Crystal record: CaMgPH (P63mc)

CaMgPH was derived from CaZnPH (P63mc; itself a constructed crystal) by replacing Zn by Mg.

How was it computed?
PBEsol: plane-wave DFT (GPAW), gave the structure
HSE06: hybrid DFT (VASP), at the PBEsol geometry
MACE-MPA-0: machine-learned potential, relaxed for itself
r2SCAN: meta-GGA DFT (Quantum ESPRESSO), at the PBEsol geometry

Computing times, on virtual CPUs of a shared Intel Xeon server
Method | k-points | One run
PBEsol (GPAW) | 10×10×4 | 2.4 min on 2 CPUs
r2SCAN (Quantum ESPRESSO) | 10×10×4 | not given
MS-B86bl (VASP) | 10×10×4 | not given
HSE06 (VASP) | 10×10×4 | not given
RPA@r2SCAN (VASP) | n/a | not given
MACE-MPA-0 | n/a | under 1 s on 1 CPU
One run is the wall time to compute the 8-atom cell from scratch, at fixed geometry with those k-points, plus any analysis of its bands, orbitals and charges, which differs between methods. HSE06 (VASP) takes its exact exchange from every second k-point along each axis. The RPA's time for a cell covers about twenty starts of its program, on the primitive cell and several k-meshes, which count as one run.

The formation energy's elemental references include orthorhombic P.

Where are the atoms?
The crystal is hexagonal (P63mc). Its primitive cell in extended XYZ format, in Å:
8
Lattice="4.1852 0 0 -2.0926 3.6245 0 0 0 9.6106" pbc="T T T"
H 0 0 0.532
H 0 0 5.337
P 0 2.416 3.093
P 2.093 1.208 7.898
Ca 0 2.416 0.013
Ca 2.093 1.208 4.818
Mg 0 0 2.424
Mg 0 0 7.229

Ca has 3 H at 2.47 Å; Mg has 1 H at 1.89 and 3 P at 2.51 Å.

What does the calculation predict?
Property | Method and value
Band gap (eV) | PBEsol gives 1.08, HSE06 gives 1.97, r2SCAN gives 1.61
Formation energy (eV/atom) | PBEsol gives −0.803, MACE-MPA-0 gives −0.825
Volume per atom (Å³) | PBEsol gives 18.22, MACE-MPA-0 gives 18.55
Bulk modulus (GPa) | MACE-MPA-0 gives 55
Harmonic-mean electron mass (m_e) | PBEsol gives 0.551, r2SCAN gives 0.560
Harmonic-mean hole mass (m_e) | PBEsol gives 0.50, r2SCAN gives 0.56

In PBEsol the gap is indirect; the valence edge is mainly P p and H s; the conduction edge is mainly Ca d.

What is known of its stability?
At 0 K, MACE-MPA-0 finds no imaginary vibration in a supercell of 32 atoms. The RPA's numerical error is about 5 meV per atom in a crystal with a clear gap and 15 in one without, or at times three times that, so it doesn't resolve smaller differences. In RPA@r2SCAN (VASP), at the PBEsol geometry and so with some strain energy, this crystal's formation energy from the elements is −0.911 eV/atom.